Relaxed crystal structures

CsPbIBr2 (Imma), relaxed in HSE06+D3:
{"group": "Imma", "cell": {"a": 8.093, "b": 12.295, "c": 8.393}, "sites": [["Pb", "4a", 0, 0, 0], ["Cs", "4e", 0, 0.25, 0.5386], ["I", "4e", 0, 0.25, 0.0916], ["Br", "8g", 0.25, -0.0487, 0.25]]}

Tl2IBr (Fm-3m), relaxed in HSE06+D3:
{"group": "Fm-3m", "cell": {"a": 8.086}, "sites": [["Tl", "8c", 0.25, 0.25, 0.25], ["I", "4a", 0, 0, 0], ["Br", "4b", 0.5, 0.5, 0.5]]}

Cs2PbI2Br2 (I4/mmm), relaxed in HSE06+D3:
{"group": "I4/mmm", "cell": {"a": 5.818, "c": 18.872}, "sites": [["Pb", "2a", 0, 0, 0], ["Br", "4c", 0, 0.5, 0], ["I", "4e", 0, 0, 0.1687], ["Cs", "4e", 0, 0, 0.3659]]}

Tl4I3Br (Pm-3m), relaxed in HSE06+D3:
{"group": "Pm-3m", "cell": {"a": 6.811}, "sites": [["Br", "1a", 0, 0, 0], ["I", "3c", 0, 0.5, 0.5], ["Tl", "1b", 0.5, 0.5, 0.5], ["Tl", "3d", 0.5, 0, 0]]}

Zn2SeIBr (Imm2), relaxed in HSE06+D3:
{"group": "Imm2", "cell": {"a": 4.029, "b": 3.945, "c": 17.381}, "sites": [["Se", "2a", 0, 0, 0], ["Zn", "2b", 0, 0.5, 0.0821], ["Zn", "2b", 0, 0.5, 0.4214], ["I", "2a", 0, 0, 0.6764], ["Br", "2a", 0, 0, 0.3385]]}

Zn2SeIBr (C222), relaxed in HSE06+D3:
{"group": "C222", "cell": {"a": 5.65, "b": 17.748, "c": 5.568}, "sites": [["Se", "2b", 0.5, 0, 0], ["Se", "2d", 0, 0, 0.5], ["Zn", "8l", 0.2528, 0.0793, 0.2527], ["I", "4g", 0, 0.1726, 0], ["Br", "4h", 0, 0.6608, 0.5]]}

Zn4Se2I3Br (C2), relaxed in HSE06+D3:
{"group": "C2", "cell": {"a": 5.676, "b": 17.844, "c": 5.665, "beta": 89.43}, "sites": [["Se", "2a", 0, 0.4998, 0], ["Se", "2b", 0, 0, 0.5], ["Zn", "4c", 0.2489, 0.0786, 0.2485], ["Zn", "4c", 0.2541, -0.0772, -0.2543], ["I", "2a", 0, 0.1713, 0], ["I", "2b", 0, 0.6702, 0.5], ["I", "2a", 0, -0.1689, 0], ["Br", "2b", 0, 0.3415, 0.5]]}

Zn2SeIBr (P42mc), relaxed in HSE06+D3:
{"group": "P4_2mc", "cell": {"a": 3.992, "c": 17.271}, "sites": [["Se", "2c", 0, 0.5, 0], ["Zn", "2a", 0, 0, 0.0813], ["Zn", "2b", 0.5, 0.5, -0.0802], ["I", "2c", 0, 0.5, 0.6771], ["Br", "2c", 0, 0.5, 0.3378]]}

Zn4Se2I3Br (Pmm2), relaxed in HSE06+D3:
{"group": "Pmm2", "cell": {"a": 4.043, "b": 4.003, "c": 17.584}, "sites": [["Zn", "1b", 0, 0.5, 0], ["Se", "1a", 0, 0, 0.0793], ["Se", "1d", 0.5, 0.5, -0.0784], ["Zn", "1c", 0.5, 0, 0.1575], ["Zn", "1c", 0.5, 0, -0.1574], ["I", "1d", 0.5, 0.5, 0.2515], ["I", "1a", 0, 0, -0.2509], ["Br", "1a", 0, 0, 0.4082], ["Zn", "1b", 0, 0.5, 0.4882], ["I", "1d", 0.5, 0.5, 0.5809]]}
